Relaxed crystal structures

CdSnSbAs (Cc), relaxed in HSE06+D3:
{"group": "Cc", "cell": {"a": 8.84, "b": 8.848, "c": 7.508, "beta": 125.22}, "sites": [["Cd", "4a", 0, 0.1396, 0], ["Sn", "4a", 0.0226, 0.384, 0.4999], ["Sb", "4a", 0.1385, 0.123, 0.7496], ["As", "4a", 0.1376, 0.3784, 0.2501]]}

CaMg2As2 (P-3m1), relaxed in HSE06+D3:
{"group": "P-3m1", "cell": {"a": 4.281, "c": 6.945}, "sites": [["Ca", "1a", 0, 0, 0], ["Mg", "2d", "1/3", "2/3", 0.3658], ["As", "2d", "1/3", "2/3", 0.7521]]}

ZnInAsTe (Cc), relaxed in HSE06+D3:
{"group": "Cc", "cell": {"a": 8.538, "b": 8.533, "c": 7.387, "beta": 125.36}, "sites": [["Zn", "4a", 0, 0.1399, 0], ["In", "4a", 0.037, 0.3964, 0.4991], ["Te", "4a", 0.1327, 0.1183, 0.7498], ["As", "4a", 0.1539, 0.3597, 0.2497]]}

BeSnAs2 (I-42d), relaxed in HSE06+D3:
{"group": "I-42d", "cell": {"a": 5.521, "c": 11.104}, "sites": [["Be", "4a", 0, 0, 0], ["Sn", "4b", 0, 0, 0.5], ["As", "8d", 0.195, 0.25, 0.125]]}
